Relaxed surfaces of Ca5Si3 (I4/mcm)

Miller indices refer to the conventional cell with roughly a = 7.6 Å, c = 14.8 Å. A slab's termination, or an adsorbate's site, needn't be the most stable one. Unless it was free, the lattice is the bulk crystal's, which may come from another functional.

A (001) slab with Ca5Si beyond the crystal's formula (Ca20Si10), relaxed in r2SCAN:
30
Lattice="7.6376 0 0 0 7.6376 0 0 0 26.4962" pbc="T T F"
Ca 2.449 1.37 7.547
Ca 6.268 2.449 7.547
Ca 1.37 5.188 7.547
Ca 5.188 6.268 7.547
Si 4.678 0.859 9.551
Si 0.859 2.96 9.551
Si 6.779 4.678 9.551
Si 2.96 6.779 9.551
Ca 0 0 9.737
Ca 3.819 3.819 9.737
Ca 2.469 1.349 11.69
Ca 6.288 2.469 11.69
Ca 1.349 5.168 11.69
Ca 5.168 6.288 11.69
Si 0 0 13.248
Si 3.819 3.819 13.248
Ca 5.168 1.349 14.806
Ca 1.349 2.469 14.806
Ca 6.288 5.168 14.806
Ca 2.469 6.288 14.806
Ca 0 0 16.759
Ca 3.819 3.819 16.759
Si 2.96 0.859 16.945
Si 6.779 2.96 16.945
Si 0.859 4.678 16.945
Si 4.678 6.779 16.945
Ca 5.188 1.37 18.949
Ca 1.37 2.449 18.949
Ca 6.268 5.188 18.949
Ca 2.449 6.268 18.949

A (001) slab with Ca8Si2 beyond the crystal's formula (Ca38Si20), relaxed in r2SCAN:
58
Lattice="7.6376 0 0 0 15.2753 0 0 0 26.4962" pbc="T T F"
Ca 2.431 8.957 7.545
Ca 2.505 1.366 7.585
Ca 6.231 2.456 7.578
Ca 1.377 5.164 7.566
Ca 5.208 6.269 7.56
Ca 6.353 10.05 7.571
Ca 1.347 12.818 7.57
Si 0.84 2.941 9.544
Si 6.783 4.676 9.549
Si 4.687 8.513 9.532
Si 6.822 12.267 9.527
Si 4.634 0.87 9.599
Si 2.985 6.772 9.552
Si 0.932 10.565 9.559
Ca 3.901 11.563 9.58
Si 2.9 14.452 9.564
Ca 7.528 15.204 9.631
Ca 3.819 3.811 9.777
Ca 0.026 7.627 9.786
Ca 1.376 12.808 11.64
Ca 2.4 1.334 11.662
Ca 6.277 2.419 11.669
Ca 1.359 5.164 11.696
Ca 5.177 6.281 11.683
Ca 2.511 9.049 11.664
Ca 6.278 10.13 11.664
Ca 5.16 13.921 11.682
Si 3.832 3.839 13.231
Si 7.63 7.628 13.223
Si 3.827 11.466 13.273
Si 7.624 15.256 13.265
Ca 5.18 1.4 14.827
Ca 1.419 2.485 14.834
Ca 6.297 5.173 14.814
Ca 5.179 8.965 14.832
Ca 1.307 10.045 14.832
Ca 6.279 12.813 14.813
Ca 2.46 13.93 14.8
Ca 2.443 6.286 14.856
Ca 0 0.007 16.719
Ca 3.793 11.467 16.71
Si 6.823 2.949 16.898
Ca 3.928 3.89 16.865
Si 0.919 4.642 16.932
Ca 7.556 7.531 16.916
Si 2.887 8.53 16.937
Si 0.834 12.322 16.945
Si 4.674 14.419 16.947
Si 2.979 0.877 16.953
Si 4.634 6.827 16.969
Si 6.769 10.581 16.964
Ca 5.226 1.363 18.918
Ca 1.314 2.453 18.912
Ca 2.472 6.277 18.927
Ca 5.104 9.044 18.925
Ca 6.249 12.825 18.936
Ca 2.442 13.93 18.93
Ca 1.388 10.138 18.952

A (001) slab with Ca10 beyond the crystal's formula (Ca40Si18), relaxed in r2SCAN:
58
Lattice="7.6376 0 0 0 15.2753 0 0 0 26.4962" pbc="T T F"
Ca 5.06 13.998 7.407
Ca 2.409 1.366 7.524
Ca 6.241 2.457 7.535
Ca 1.361 5.212 7.536
Ca 5.192 6.295 7.527
Ca 6.272 10.112 7.54
Ca 1.365 12.817 7.516
Ca 2.453 9.039 7.572
Si 0.839 2.954 9.541
Si 6.772 4.691 9.54
Si 4.645 0.85 9.553
Si 2.97 6.801 9.557
Si 4.702 8.513 9.553
Si 0.788 10.697 9.588
Si 2.94 14.403 9.555
Ca 7.606 0.005 9.74
Ca 3.817 3.833 9.697
Ca 0.005 7.673 9.699
Ca 3.744 11.463 9.75
Ca 2.433 1.379 11.688
Ca 6.281 2.486 11.688
Ca 1.338 5.16 11.661
Ca 5.163 6.301 11.691
Ca 2.471 8.984 11.689
Ca 6.311 10.057 11.724
Ca 1.399 12.798 11.767
Ca 5.02 14.064 11.818
Si 3.86 11.47 13.197
Si 7.608 15.231 13.192
Si 3.849 3.863 13.304
Si 7.596 7.624 13.299
Ca 6.436 5.031 14.678
Ca 2.42 6.296 14.729
Ca 5.176 1.333 14.809
Ca 1.386 2.44 14.808
Ca 5.146 9.037 14.772
Ca 1.348 10.11 14.808
Ca 6.293 12.793 14.805
Ca 2.48 13.935 14.836
Ca 0.074 7.631 16.747
Ca 3.85 3.814 16.756
Ca 3.814 11.421 16.797
Ca 0.002 15.261 16.799
Si 6.811 2.968 16.943
Si 0.879 4.691 16.941
Si 3.031 8.397 16.908
Si 6.754 10.581 16.943
Si 0.849 12.293 16.939
Si 2.98 0.865 16.956
Si 4.685 14.403 16.956
Ca 1.366 10.055 18.924
Ca 5.216 1.362 18.961
Ca 1.41 2.453 18.972
Ca 2.454 6.278 18.98
Ca 5.184 8.982 18.957
Ca 6.265 12.8 18.969
Ca 2.458 13.882 18.961
Ca 6.397 5.096 19.089
